Relaxed surfaces of LaTaN2O (I212121)

Miller indices refer to the conventional cell with roughly a = 5.7 Å, b = 8.1 Å, c = 5.7 Å. A slab's termination, or an adsorbate's site, needn't be the most stable one. Unless it was free, the lattice is the bulk crystal's, which may come from another functional.

A (130) slab (10 La, 20 N, 10 O and 10 Ta atoms), relaxed in r2SCAN+rVV10 with the first 17 atoms held:
50
Lattice="5.7372 0 0 2.8686 9.4512 0 0 0 27.4503" pbc="T T F"
Ta 1.434 2.668 11.698
O 5.737 1.135 12.018
N 4.744 6.015 12.347
La 7.191 6.015 12.347
O 2.869 1.444 12.676
Ta 7.171 9.362 12.995
N 2.869 8.034 13.288
La 4.284 3.436 13.561
N 6.73 3.436 13.561
N 5.737 8.29 13.833
Ta 4.303 6.961 14.126
O 2.869 5.428 14.445
La 1.454 0.857 14.775
N 4.744 0.857 14.775
O 5.737 5.738 15.104
Ta 1.434 4.204 15.423
N 2.869 2.876 15.716
O 1.094 2.199 7.309
Ta 1.497 0.654 8.306
N 5.926 8.964 8.306
La 1.52 4.017 8.691
N 3.873 3.973 8.817
N 2.895 9.111 9.011
Ta 7.088 7.872 9.375
O 5.999 6.163 9.549
N 1.881 1.643 9.894
La 4.355 1.743 9.909
O 2.937 6.586 10.132
Ta 4.317 5.038 10.328
N 5.742 3.685 10.863
N 6.717 8.579 11.092
La 4.205 8.474 11.174
N 2.852 3.978 11.352
La 7.148 7.892 15.966
N 3.895 7.573 16.062
N 5.769 3.142 16.328
Ta 4.292 1.839 16.616
O 2.735 0.281 16.788
La 4.353 5.386 17.084
N 1.897 5.275 17.188
O 5.455 0.241 17.408
Ta 4.225 8.557 18.07
N 5.841 7.34 18.333
N 3.937 2.316 18.499
La 1.521 2.669 18.518
Ta 7.252 6.123 18.849
N 3.007 7.31 19.026
N 1.766 0.422 19.408
La 4.121 0.196 19.453
O 6.912 4.565 19.85

A (130) slab (20 La, 40 N, 20 O and 20 Ta atoms), relaxed in r2SCAN+rVV10 with the first 36 atoms held:
100
Lattice="5.7372 0 0 0 18.9025 0 0 0 27.7795" pbc="T T F"
N 2.869 3.997 11.734
N 0 13.448 11.734
Ta 1.434 2.668 12.027
Ta 4.303 12.119 12.027
O 0 1.135 12.347
O 2.869 10.586 12.347
La 1.454 6.015 12.676
N 4.744 6.015 12.676
N 1.875 15.466 12.676
La 4.322 15.466 12.676
O 2.869 1.444 13.005
O 0 10.896 13.005
Ta 1.434 9.362 13.325
Ta 4.303 18.814 13.325
N 2.869 8.034 13.618
N 0 17.485 13.618
N 0.993 3.436 13.89
La 4.284 3.436 13.89
La 1.415 12.887 13.89
N 3.862 12.887 13.89
N 0 8.29 14.162
N 2.869 17.741 14.162
Ta 4.303 6.961 14.455
Ta 1.434 16.412 14.455
O 2.869 5.428 14.775
O 0 14.879 14.775
La 1.454 0.857 15.104
N 4.744 0.857 15.104
N 1.875 10.308 15.104
La 4.322 10.308 15.104
O 0 5.738 15.433
O 2.869 15.189 15.433
Ta 1.434 4.204 15.752
Ta 4.303 13.656 15.752
N 2.869 2.876 16.046
N 0 12.327 16.046
O 1.106 2.277 7.599
O 3.975 11.69 7.665
La 1.229 16.12 8.008
N 4.657 15.881 8.089
N 2.949 18.388 8.386
Ta 1.49 0.723 8.582
N 0.258 9.051 8.613
Ta 4.404 10.151 8.659
La 4.373 13.649 8.933
La 1.518 4.056 9.025
N 1.069 13.912 8.979
N 0.074 18.438 9.112
N 3.848 3.965 9.156
N 2.933 9.142 9.359
Ta 4.198 17.25 9.397
Ta 1.365 7.886 9.693
O 0.228 6.23 9.87
O 2.582 16.048 10.031
N 1.869 1.616 10.222
La 4.357 1.651 10.328
La 1.511 11.133 10.256
N 4.816 11.096 10.266
O 2.913 6.585 10.436
Ta 4.303 5.008 10.667
O 5.64 16.025 10.673
Ta 1.408 14.51 10.834
N 2.898 13.182 11.146
N 0.024 3.692 11.164
N 0.996 8.626 11.394
N 3.884 18.141 11.397
La 4.218 8.429 11.506
La 1.403 17.906 11.484
La 1.403 7.869 16.296
La 4.218 17.346 16.273
N 3.884 7.633 16.382
N 0.996 17.149 16.386
N 0.024 3.18 16.615
N 2.898 12.593 16.633
Ta 1.408 11.264 16.946
Ta 4.303 1.864 17.113
O 5.64 9.749 17.107
O 2.913 0.287 17.344
La 4.357 5.221 17.452
La 1.511 14.641 17.523
N 4.816 14.679 17.514
N 1.869 5.256 17.557
O 2.582 9.727 17.748
O 0.228 0.642 17.909
Ta 1.365 17.889 18.086
Ta 4.198 8.525 18.383
N 2.933 16.633 18.421
N 3.848 2.907 18.624
N 0.074 7.336 18.667
La 1.518 2.816 18.755
N 1.069 11.863 18.8
La 4.373 12.126 18.846
Ta 4.404 15.624 19.121
Ta 1.49 6.149 19.197
N 0.258 16.724 19.166
N 2.949 7.387 19.393
N 4.657 9.893 19.69
La 1.229 9.655 19.771
O 3.975 14.085 20.114
O 1.106 4.595 20.18

A (010) slab (6 La, 12 N, 6 O and 6 Ta atoms), relaxed in r2SCAN+rVV10 with the first 10 atoms held:
30
Lattice="5.7009 0 0 0 5.7372 0 0 0 26.0666" pbc="T T F"
O 1.425 2.869 11.845
N 4.276 2.869 11.908
Ta 2.949 1.434 12.209
Ta 5.603 4.303 12.209
N 4.276 0 12.51
O 1.425 0 12.573
La 0 1.415 14.221
N 2.85 1.875 14.221
N 0 3.862 14.221
La 2.85 4.322 14.221
N 1.425 0 7.942
O 4.276 0 8.068
Ta 2.756 1.348 8.313
Ta 0.094 4.389 8.313
N 1.425 2.869 8.423
O 4.276 2.869 8.497
La 0.004 1.5 10.037
La 2.846 4.237 10.037
N 2.751 1.035 10.185
N 0.1 4.702 10.185
O 4.276 0 15.848
N 1.425 0 16.08
Ta 2.75 1.47 16.271
Ta 0.1 4.267 16.271
O 4.276 2.869 16.433
N 1.425 2.869 16.61
La 5.542 1.291 18.094
La 3.009 4.446 18.094
N 3.159 1.04 18.227
N 5.393 4.697 18.227

A (110) slab (12 La, 24 N, 12 O and 12 Ta atoms), relaxed in r2SCAN+rVV10 with the first 28 atoms held:
60
Lattice="5.7372 0 0 0 9.8644 0 0 0 29.5972" pbc="T T F"
O 2.869 2.164 12.262
O 0 7.097 12.262
La 1.415 4.927 12.472
N 3.862 4.927 12.472
N 0.993 9.859 12.472
La 4.284 9.859 12.472
O 0 2.758 12.683
O 2.869 7.69 12.683
Ta 1.434 1.581 13.716
Ta 4.303 6.513 13.716
N 2.869 0.568 14.625
N 0 5.501 14.625
N 1.875 3.28 14.799
La 4.322 3.28 14.799
La 1.454 8.212 14.799
N 4.744 8.212 14.799
N 0 1.059 14.972
N 2.869 5.991 14.972
Ta 4.303 0.047 15.882
Ta 1.434 4.979 15.882
O 0 3.802 16.915
O 2.869 8.734 16.915
La 1.415 1.633 17.125
N 3.862 1.633 17.125
N 0.993 6.565 17.125
La 4.284 6.565 17.125
O 2.869 4.396 17.335
O 0 9.328 17.335
O 1.284 5.74 7.472
La 1.622 8.018 7.878
O 2.539 0.59 8.222
N 3.997 7.983 8.193
Ta 4.098 9.72 9.071
Ta 1.455 4.95 9.158
N 2.837 3.795 9.845
N 0.302 8.972 9.815
N 1.825 6.545 10.111
La 1.414 1.526 10.199
N 4.732 1.527 10.244
N 5.685 4.349 10.186
La 4.305 6.616 10.219
N 3.063 9.107 10.529
Ta 4.267 3.275 11.083
Ta 1.38 8.324 11.268
Ta 4.248 3.169 18.33
Ta 1.398 8.218 18.515
N 0.194 2.385 19.068
N 1.863 0.101 19.353
La 4.282 0.102 19.398
La 1.436 4.876 19.378
N 2.817 7.143 19.411
N 4.694 4.947 19.486
N 3.17 2.52 19.782
N 5.706 7.697 19.753
Ta 4.324 6.542 20.439
Ta 1.229 1.772 20.526
O 5.408 1.038 21.376
N 1.129 3.509 21.404
La 4.491 3.474 21.719
O 4.152 5.752 22.126

A (100) slab (8 La, 16 N, 8 O and 8 Ta atoms), relaxed in r2SCAN+rVV10 with the first 16 atoms held:
40
Lattice="5.7372 0 0 0 8.0502 0 0 0 27.0417" pbc="T T F"
Ta 1.434 0 11.998
N 0.993 2.013 12.096
La 4.284 2.013 12.096
N 1.875 6.038 12.096
La 4.322 6.038 12.096
Ta 1.434 4.025 12.194
O 2.869 0.364 13.521
N 2.869 3.724 13.521
N 0 4.326 13.521
O 0 7.686 13.521
Ta 4.303 4.025 14.848
La 1.454 2.013 14.946
N 4.744 2.013 14.946
La 1.415 6.038 14.946
N 3.862 6.038 14.946
Ta 4.303 0 15.044
N 2.284 3.988 8.303
O 0.375 8.013 8.266
N 4.501 2.075 9.114
Ta 3.915 4.012 9.141
N 4.163 6.047 9.111
La 1.262 2.049 9.283
La 1.38 6.092 9.263
Ta 4.464 8.038 9.325
N 2.637 0.199 10.432
O 0.298 4.272 10.493
O 3.195 3.845 10.92
N 5.486 7.871 10.905
N 2.618 0.179 16.137
O 0.327 4.205 16.122
O 3.166 3.778 16.548
N 5.506 7.851 16.609
Ta 1.595 0.012 17.716
La 4.249 1.958 17.778
La 4.13 6.001 17.759
N 1.294 2.003 17.931
Ta 1.046 4.038 17.901
N 1.632 5.976 17.927
N 5.152 4.062 18.739
O 3.244 0.037 18.776
